Relaxed structures: P4/nmm PrSF(001) on Cmcm Ta3N5(001)

5 cells of PrSF(001) on 4 of Ta3N5(001), with [100] along [100]; the film is strained by +3.1% and −2.5% in the plane and −0.3% along its normal. The learned potential PET-MAD placed the film on the substrate, for up to three pairs of terminations. DFT then relaxed up to 6 Å on each side of the interface, with the rest of the substrate held and the rest of the film rigid, and the same atoms of each slab alone.

The interface (30 F, 100 N, 30 Pr, 30 S and 60 Ta atoms), relaxed in r2SCAN+rVV10:
250
Lattice="3.874 0 0 0 20.4808 0 0 0 60.48" pbc="T T F"
N 1.934 2.02 7.383
N 3.871 7.14 7.383
N 1.934 12.26 7.383
N 3.871 17.38 7.383
Ta 3.871 1.461 7.649
Ta 1.934 6.581 7.649
Ta 3.871 11.702 7.649
Ta 1.934 16.822 7.649
N 1.935 4.817 8.106
N 3.872 9.937 8.106
N 1.935 15.057 8.106
N 3.872 20.177 8.106
Ta 1.936 3.241 9.209
Ta 3.873 8.361 9.209
Ta 1.936 13.481 9.209
Ta 3.873 18.601 9.209
N 3.873 2.507 9.318
N 1.936 7.627 9.318
N 3.873 12.748 9.318
N 1.936 17.868 9.318
N 1.939 4.658 10.717
N 0.002 9.778 10.717
N 1.939 14.898 10.717
N 0.002 20.018 10.717
N 1.937 1.987 11.12
N 3.873 7.107 11.12
N 1.937 12.227 11.12
N 3.873 17.347 11.12
Ta 0.002 1.381 11.318
Ta 1.94 6.501 11.318
Ta 0.002 11.621 11.318
Ta 1.94 16.741 11.318
Ta 1.937 3.752 12.53
Ta 0 8.872 12.53
Ta 1.937 13.992 12.53
Ta 0 19.112 12.53
N 0 3.158 12.67
N 1.937 8.278 12.67
N 0 13.398 12.67
N 1.937 18.518 12.67
N 0 0.482 13.138
N 1.937 5.602 13.138
N 0 10.722 13.138
N 1.937 15.842 13.138
Ta 0 2.016 14.482
N 1.937 2.694 14.482
Ta 1.937 7.136 14.482
N 0 7.814 14.482
Ta 0 12.257 14.482
N 1.937 12.934 14.482
Ta 1.937 17.377 14.482
N 0 18.054 14.482
N 0 0.482 15.826
N 1.937 5.602 15.826
N 0 10.722 15.826
N 1.937 15.842 15.826
N 0 3.158 16.293
N 1.937 8.278 16.293
N 0 13.398 16.293
N 1.937 18.518 16.293
Ta 1.937 3.752 16.433
Ta 0 8.872 16.433
Ta 1.937 13.992 16.433
Ta 0 19.112 16.433
Ta 0 1.369 17.666
Ta 1.937 6.489 17.666
Ta 0 11.609 17.666
Ta 1.937 16.729 17.666
N 1.937 1.963 17.806
N 0 7.083 17.806
N 1.937 12.203 17.806
N 0 17.323 17.806
N 1.937 4.639 18.274
N 0 9.759 18.274
N 1.937 14.879 18.274
N 0 19.999 18.274
N 0 2.426 19.618
Ta 1.937 3.104 19.618
N 1.937 7.547 19.618
Ta 0 8.224 19.618
N 0 12.667 19.618
Ta 1.937 13.344 19.618
N 1.937 17.787 19.618
Ta 0 18.464 19.618
N 1.937 4.639 20.962
N 0 9.759 20.962
N 1.937 14.879 20.962
N 0 19.999 20.962
N 1.937 1.963 21.429
N 0 7.083 21.429
N 1.937 12.203 21.429
N 0 17.323 21.429
Ta 0 1.369 21.569
Ta 1.937 6.489 21.569
Ta 0 11.609 21.569
Ta 1.937 16.729 21.569
Ta 1.937 3.752 22.802
Ta 0 8.872 22.802
Ta 1.937 13.992 22.802
Ta 0 19.112 22.802
N 0 3.158 22.942
N 1.937 8.278 22.942
N 0 13.398 22.942
N 1.937 18.518 22.942
N 0 0.482 23.41
N 1.937 5.602 23.41
N 0 10.722 23.41
N 1.937 15.842 23.41
Ta 0 2.016 24.754
N 1.937 2.694 24.754
Ta 1.937 7.136 24.754
N 0 7.814 24.754
Ta 0 12.257 24.754
N 1.937 12.934 24.754
Ta 1.937 17.377 24.754
N 0 18.054 24.754
N 0 0.482 26.098
N 1.937 5.602 26.098
N 0 10.722 26.098
N 1.937 15.842 26.098
N 0 3.158 26.565
N 1.937 8.278 26.565
N 0 13.398 26.565
N 1.937 18.518 26.565
Ta 1.937 3.752 26.705
Ta 0 8.872 26.705
Ta 1.937 13.992 26.705
Ta 0 19.112 26.705
Ta 3.831 1.395 27.914
Ta 1.967 6.495 27.928
Ta 3.851 11.653 27.905
Ta 1.975 16.761 27.909
N 1.882 1.979 28.103
N 0.05 7.103 28.137
N 1.898 12.213 28.098
N 0.05 17.334 28.085
N 1.849 4.645 28.505
N 0.061 9.776 28.538
N 1.919 14.902 28.529
N 0.017 20.019 28.511
N 3.731 2.432 29.927
N 3.756 12.77 29.869
N 2.06 17.846 29.866
Ta 0.118 18.573 29.945
Ta 1.814 3.195 29.98
Ta 0.17 8.446 29.992
Ta 1.819 13.509 29.997
N 2.106 7.638 30.067
N 2.139 4.759 31.018
N 0.041 20.126 31.14
N 3.873 9.853 31.264
N 1.927 14.982 31.298
Ta 3.716 11.683 31.554
N 1.754 12.174 31.629
Ta 2.065 16.796 31.605
Ta 3.71 1.377 31.659
Ta 2.255 6.435 31.714
N 0.189 17.394 31.701
N 1.68 2.08 31.912
N 0.364 6.863 32.212
S 2.737 4.792 34.014
S 3.132 12.793 33.985
S 3.007 0.579 34.09
S 2.743 8.943 34.101
S 2.675 16.92 34.131
Pr 1.017 2.743 34.775
Pr 0.709 6.862 34.752
Pr 0.954 14.833 34.92
Pr 0.901 19.03 34.929
Pr 0.952 10.783 35.05
F 2.879 2.67 36.392
F 2.883 14.867 36.429
F 2.847 19.009 36.437
F 0.977 0.568 36.502
F 0.871 4.682 36.49
F 2.775 6.783 36.463
F 1.002 12.911 36.523
F 0.852 16.973 36.52
F 0.86 8.813 36.568
F 2.872 10.893 36.571
Pr 2.828 4.729 38.002
Pr 2.877 0.647 38.062
Pr 2.822 8.76 38.078
Pr 2.884 12.876 38.126
Pr 2.828 16.994 38.097
S 0.912 2.656 38.914
S 0.912 6.752 38.914
S 0.912 10.848 38.914
S 0.912 14.944 38.914
S 0.912 19.041 38.914
S 2.85 0.608 40.988
S 2.85 4.704 40.988
S 2.85 8.8 40.988
S 2.85 12.896 40.988
S 2.85 16.992 40.988
Pr 0.912 2.656 41.825
Pr 0.912 6.752 41.825
Pr 0.912 10.848 41.825
Pr 0.912 14.944 41.825
Pr 0.912 19.04 41.825
F 0.913 0.608 43.414
F 2.849 2.656 43.399
F 0.913 4.704 43.414
F 2.849 6.752 43.399
F 0.913 8.8 43.414
F 2.849 10.848 43.399
F 0.913 12.896 43.414
F 2.849 14.944 43.399
F 0.913 16.992 43.414
F 2.849 19.04 43.399
Pr 2.85 0.608 44.987
Pr 2.85 4.704 44.987
Pr 2.85 8.8 44.987
Pr 2.85 12.896 44.987
Pr 2.85 16.992 44.987
S 0.912 2.656 45.824
S 0.912 6.752 45.824
S 0.912 10.848 45.824
S 0.912 14.944 45.824
S 0.912 19.041 45.824
S 2.85 0.608 47.898
S 2.85 4.704 47.898
S 2.85 8.8 47.898
S 2.85 12.896 47.898
S 2.85 16.992 47.898
Pr 0.911 2.654 48.755
Pr 0.911 6.75 48.755
Pr 0.911 10.846 48.755
Pr 0.911 14.942 48.755
Pr 0.911 19.038 48.755
F 0.918 0.603 50.401
F 2.856 2.652 50.364
F 0.918 4.699 50.401
F 2.856 6.748 50.364
F 0.918 8.795 50.401
F 2.856 10.845 50.364
F 0.918 12.891 50.401
F 2.856 14.941 50.364
F 0.918 16.988 50.401
F 2.856 19.037 50.364
Pr 2.858 0.6 52.026
Pr 2.858 4.696 52.026
Pr 2.858 8.792 52.026
Pr 2.858 12.888 52.026
Pr 2.858 16.984 52.026
S 0.921 2.653 52.942
S 0.921 6.749 52.942
S 0.921 10.845 52.942
S 0.921 14.941 52.942
S 0.921 19.038 52.942

The strained slab of P4/nmm PrSF(001) alone (30 F, 30 Pr and 30 S atoms), relaxed in r2SCAN+rVV10:
90
Lattice="3.874 0 0 0 20.4808 0 0 0 33.6" pbc="T T F"
S 2.864 0.674 7.375
S 2.864 4.77 7.376
S 2.864 8.866 7.375
S 2.864 12.962 7.375
S 2.864 17.058 7.375
Pr 0.927 2.722 8.297
Pr 0.927 6.818 8.298
Pr 0.927 10.914 8.298
Pr 0.927 15.01 8.297
Pr 0.927 19.107 8.297
F 0.926 0.674 9.909
F 2.864 2.722 9.866
F 0.927 4.77 9.909
F 2.864 6.818 9.866
F 0.927 8.866 9.909
F 2.864 10.914 9.866
F 0.927 12.962 9.909
F 2.864 15.01 9.866
F 0.927 17.058 9.909
F 2.864 19.106 9.866
Pr 2.864 0.674 11.467
Pr 2.864 4.77 11.467
Pr 2.864 8.866 11.467
Pr 2.864 12.963 11.467
Pr 2.864 17.059 11.467
S 0.926 2.722 12.31
S 0.926 6.818 12.31
S 0.926 10.914 12.31
S 0.926 15.011 12.31
S 0.926 19.107 12.31
S 2.864 0.674 14.384
S 2.864 4.77 14.384
S 2.864 8.866 14.384
S 2.864 12.962 14.384
S 2.864 17.058 14.384
Pr 0.926 2.722 15.221
Pr 0.926 6.818 15.221
Pr 0.926 10.914 15.221
Pr 0.926 15.01 15.221
Pr 0.926 19.107 15.221
F 0.927 0.674 16.809
F 2.863 2.722 16.795
F 0.927 4.77 16.809
F 2.863 6.818 16.795
F 0.927 8.866 16.809
F 2.863 10.914 16.795
F 0.927 12.962 16.809
F 2.863 15.01 16.795
F 0.927 17.059 16.809
F 2.863 19.107 16.795
Pr 2.864 0.674 18.383
Pr 2.864 4.77 18.383
Pr 2.864 8.866 18.383
Pr 2.864 12.962 18.383
Pr 2.864 17.058 18.383
S 0.926 2.722 19.22
S 0.926 6.818 19.22
S 0.926 10.914 19.22
S 0.926 15.011 19.22
S 0.926 19.107 19.22
S 2.864 0.674 21.294
S 2.864 4.77 21.294
S 2.864 8.866 21.294
S 2.864 12.962 21.294
S 2.864 17.058 21.294
Pr 0.925 2.72 22.15
Pr 0.925 6.816 22.15
Pr 0.925 10.912 22.15
Pr 0.925 15.008 22.15
Pr 0.925 19.104 22.15
F 0.932 0.669 23.797
F 2.87 2.718 23.759
F 0.932 4.765 23.797
F 2.87 6.815 23.759
F 0.932 8.861 23.797
F 2.87 10.911 23.759
F 0.932 12.957 23.797
F 2.87 15.007 23.759
F 0.932 17.054 23.797
F 2.87 19.103 23.759
Pr 2.872 0.666 25.422
Pr 2.872 4.762 25.422
Pr 2.872 8.858 25.422
Pr 2.872 12.954 25.422
Pr 2.872 17.05 25.422
S 0.935 2.719 26.338
S 0.935 6.815 26.338
S 0.935 10.911 26.338
S 0.935 15.008 26.338
S 0.935 19.104 26.338
